Relaxed structures: Pbcn BiVO4(010) on Cmcm Ta3N5(110)

2 cells of BiVO4(010) on 1 of Ta3N5(110), with [001] along [1-10]; the film is strained by +4.1% and +2.4% in the plane and −2.1% along its normal. The learned potential PET-MAD placed the film on the substrate, for up to three pairs of terminations. DFT then relaxed up to 6 Å on each side of the interface, with the rest of the substrate held and the rest of the film rigid, and the same atoms of each slab alone.

The interface (16 Bi, 70 N, 64 O, 42 Ta and 16 V atoms), relaxed in r2SCAN+rVV10:
208
Lattice="5.4743 0 0 0 10.272 0 0 0 61.44" pbc="T T F"
N 0.017 5.902 6.907
N 0.022 9.509 6.909
N 0.725 2.568 7.211
Ta 0.86 7.705 7.443
Ta 1.366 0.642 7.629
Ta 1.364 4.5 7.628
N 2.427 9.009 7.746
N 2.422 6.398 7.751
N 3.302 1.212 8.11
N 3.303 3.927 8.105
Ta 4.069 5.758 8.386
Ta 4.071 9.65 8.388
Ta 4.644 2.568 8.663
N 5.16 7.705 8.935
N 0.367 0.751 9.197
N 0.366 4.384 9.196
N 3.914 5.898 10.501
N 3.913 9.512 10.501
N 4.569 2.568 10.757
Ta 4.955 7.702 10.961
Ta 0.092 0.607 11.189
Ta 0.092 4.526 11.189
N 0.919 6.36 11.542
N 0.922 9.046 11.542
N 1.83 1.224 11.809
N 1.83 3.912 11.809
Ta 2.659 5.753 12.123
Ta 2.659 9.655 12.123
Ta 3.265 2.568 12.352
N 3.649 7.704 12.497
N 4.333 0.757 12.756
N 4.333 4.379 12.756
N 2.53 5.893 14.145
N 2.53 9.515 14.145
N 3.214 2.568 14.403
Ta 3.597 7.704 14.548
Ta 4.203 0.617 14.778
Ta 4.203 4.519 14.778
N 5.033 6.36 15.091
N 5.033 9.048 15.091
N 0.459 1.224 15.432
N 0.459 3.912 15.432
Ta 1.289 5.753 15.746
Ta 1.289 9.655 15.746
Ta 1.895 2.568 15.975
N 2.278 7.704 16.12
N 2.962 0.757 16.379
N 2.962 4.379 16.379
N 1.159 5.893 17.768
N 1.159 9.515 17.768
N 1.843 2.568 18.027
Ta 2.226 7.704 18.172
Ta 2.832 0.617 18.401
Ta 2.832 4.519 18.401
N 3.662 6.36 18.715
N 3.662 9.048 18.715
N 4.563 1.224 19.056
N 4.563 3.912 19.056
Ta 5.392 5.753 19.369
Ta 5.392 9.655 19.369
Ta 0.524 2.568 19.599
N 0.907 7.704 19.744
N 1.591 0.757 20.003
N 1.591 4.379 20.003
N 5.263 5.893 21.391
N 5.263 9.515 21.391
N 0.472 2.568 21.65
Ta 0.856 7.704 21.795
Ta 1.462 0.617 22.024
Ta 1.462 4.519 22.024
N 2.291 6.36 22.338
N 2.291 9.048 22.338
N 3.192 1.224 22.679
N 3.192 3.912 22.679
Ta 4.021 5.753 22.993
Ta 4.021 9.655 22.993
Ta 4.627 2.568 23.222
N 5.011 7.704 23.367
N 0.221 0.757 23.626
N 0.221 4.379 23.626
N 3.892 5.893 25.015
N 3.892 9.515 25.015
N 4.576 2.568 25.274
Ta 4.959 7.704 25.419
Ta 0.091 0.617 25.648
Ta 0.091 4.519 25.648
N 0.918 6.356 25.938
N 0.916 9.049 25.966
N 1.822 1.225 26.294
N 1.823 3.902 26.277
Ta 2.647 5.736 26.572
Ta 2.649 9.659 26.61
Ta 3.268 2.572 26.853
N 3.62 7.707 26.973
N 4.325 0.765 27.27
N 4.323 4.367 27.253
N 2.459 5.856 28.564
N 2.499 9.53 28.629
N 3.177 2.592 28.924
Ta 3.596 7.702 29.032
Ta 4.231 0.622 29.302
Ta 4.215 4.547 29.309
N 5.035 6.36 29.441
N 4.981 9.072 29.706
N 0.49 1.229 29.889
N 0.41 3.928 30.044
Ta 1.386 5.855 30.148
Ta 1.352 9.612 30.23
Ta 1.882 2.622 30.444
N 2.207 7.645 30.486
N 2.9 0.728 30.894
N 2.913 4.563 30.904
O 0.215 6.369 32.228
O 1.279 9.261 32.239
O 1.835 2.689 32.404
O 4.815 1.925 32.634
Bi 3.472 0.112 32.917
V 1.17 7.615 33.004
Bi 3.889 5.035 33.052
O 2.65 6.82 33.418
V 0.67 2.252 33.61
O 1.87 0.916 34.174
O 0.353 3.788 34.306
O 0.455 8.093 34.404
O 3.073 3.466 34.884
O 4.989 1.323 35.083
O 3.12 8.966 35.242
O 4.532 6.023 35.269
V 3.882 2.412 35.9
V 3.832 7.538 36.011
Bi 1.387 10.018 36.066
Bi 0.707 4.981 36.197
O 2.766 1.504 36.845
O 4.863 3.362 36.995
O 2.631 6.936 37.004
O 4.939 8.136 37.114
O 5.463 0.567 38.286
O 2.124 4.249 38.288
O 5.463 5.703 38.286
O 2.124 9.385 38.288
Bi 3.789 2.414 39.247
Bi 3.789 7.55 39.247
V 1.058 4.98 39.35
V 1.058 10.116 39.35
O 1.979 1.146 40.189
O 0.13 3.691 40.2
O 1.979 6.282 40.189
O 0.13 8.827 40.2
O 4.715 1.147 40.961
O 2.868 3.69 40.951
O 4.715 6.283 40.961
O 2.868 8.826 40.951
V 3.796 4.979 41.799
V 3.796 10.115 41.799
Bi 1.051 2.416 41.903
Bi 1.051 7.551 41.903
O 2.727 0.565 42.864
O 4.863 4.248 42.86
O 2.727 5.701 42.864
O 4.863 9.384 42.86
O 5.451 1.641 44.127
O 2.133 3.182 44.127
O 5.451 6.777 44.127
O 2.133 8.318 44.127
Bi 3.785 4.976 45.073
Bi 3.785 10.111 45.073
V 1.057 2.407 45.167
V 1.057 7.543 45.167
O 1.946 1.113 46.018
O 0.166 3.693 46.03
O 1.946 6.249 46.018
O 0.166 8.829 46.03
O 4.682 1.115 46.807
O 2.904 3.692 46.798
O 4.682 6.251 46.807
O 2.904 8.829 46.798
V 3.795 2.409 47.661
V 3.795 7.545 47.661
Bi 1.045 4.969 47.753
Bi 1.045 10.105 47.753
O 2.719 1.643 48.703
O 4.873 3.186 48.699
O 2.719 6.78 48.703
O 4.873 8.322 48.699
O 5.468 0.578 49.976
O 2.173 4.248 49.959
O 5.468 5.714 49.976
O 2.173 9.384 49.959
Bi 3.757 2.418 50.953
V 1.092 4.991 50.995
Bi 3.757 7.554 50.953
V 1.092 10.127 50.995
O 1.946 1.186 51.829
O 0.176 3.66 51.815
O 1.946 6.322 51.829
O 0.176 8.796 51.815
O 2.858 3.713 52.627
O 2.858 8.849 52.627
O 4.704 1.196 52.708
O 4.704 6.333 52.708
Bi 0.969 2.496 53.492
Bi 0.969 7.632 53.492
V 3.821 4.953 53.562
V 3.821 10.089 53.562
O 4.977 4.107 54.439
O 4.977 9.243 54.439
O 2.759 0.492 54.579
O 2.759 5.628 54.579

The strained slab of Pbcn BiVO4(010) alone (16 Bi, 64 O and 16 V atoms), relaxed in r2SCAN+rVV10:
96
Lattice="5.4743 0 0 0 10.272 0 0 0 35.84" pbc="T T F"
O 5.421 1.761 6.852
O 5.421 6.897 6.852
O 2.173 3.282 6.98
O 2.173 8.418 6.98
V 1.02 2.439 7.857
Bi 3.646 4.909 7.932
V 1.02 7.575 7.857
Bi 3.646 10.045 7.932
O 1.905 1.06 8.713
O 1.905 6.196 8.713
O 0.063 3.68 8.797
O 0.063 8.816 8.797
O 4.612 1.057 9.586
O 2.862 3.744 9.6
O 4.612 6.194 9.586
O 2.862 8.88 9.6
V 3.768 2.404 10.416
V 3.768 7.54 10.416
Bi 0.957 4.972 10.463
Bi 0.957 10.108 10.463
O 2.662 1.696 11.436
O 2.662 6.832 11.436
O 4.861 3.127 11.452
O 4.861 8.264 11.452
O 5.405 0.569 12.71
O 2.067 4.251 12.712
O 5.405 5.705 12.71
O 2.067 9.387 12.712
Bi 3.732 2.416 13.671
Bi 3.732 7.552 13.671
V 1.001 4.982 13.774
V 1.001 10.118 13.774
O 1.921 1.148 14.613
O 0.073 3.694 14.624
O 1.921 6.284 14.613
O 0.073 8.83 14.624
O 4.657 1.149 15.385
O 2.81 3.692 15.375
O 4.657 6.285 15.385
O 2.81 8.828 15.375
V 3.739 4.981 16.223
V 3.739 10.117 16.223
Bi 0.993 2.418 16.327
Bi 0.993 7.554 16.327
O 2.67 0.567 17.288
O 4.806 4.251 17.284
O 2.67 5.703 17.288
O 4.806 9.387 17.284
O 5.394 1.643 18.551
O 2.075 3.184 18.551
O 5.394 6.78 18.551
O 2.075 8.32 18.551
Bi 3.727 4.978 19.497
Bi 3.727 10.114 19.497
V 0.999 2.41 19.591
V 0.999 7.546 19.591
O 1.889 1.115 20.442
O 1.889 6.251 20.442
O 0.109 3.695 20.454
O 0.109 8.831 20.454
O 4.625 1.117 21.231
O 2.847 3.695 21.222
O 4.625 6.253 21.231
O 2.847 8.831 21.222
V 3.738 2.411 22.085
V 3.738 7.547 22.085
Bi 0.988 4.971 22.177
Bi 0.988 10.107 22.177
O 2.661 1.646 23.127
O 4.815 3.188 23.123
O 2.661 6.782 23.127
O 4.815 8.324 23.123
O 5.41 0.58 24.4
O 2.116 4.251 24.383
O 5.41 5.716 24.4
O 2.116 9.387 24.383
Bi 3.699 2.421 25.377
V 1.035 4.993 25.419
Bi 3.699 7.557 25.377
V 1.035 10.129 25.419
O 0.118 3.662 26.239
O 0.118 8.798 26.239
O 1.889 1.189 26.253
O 1.889 6.325 26.253
O 4.647 1.199 27.132
O 2.801 3.715 27.051
O 4.647 6.335 27.132
O 2.801 8.851 27.051
Bi 0.911 2.499 27.916
Bi 0.911 7.635 27.916
V 3.764 4.956 27.986
V 3.764 10.092 27.986
O 4.92 4.109 28.863
O 4.92 9.245 28.863
O 2.701 0.494 29.003
O 2.701 5.63 29.003
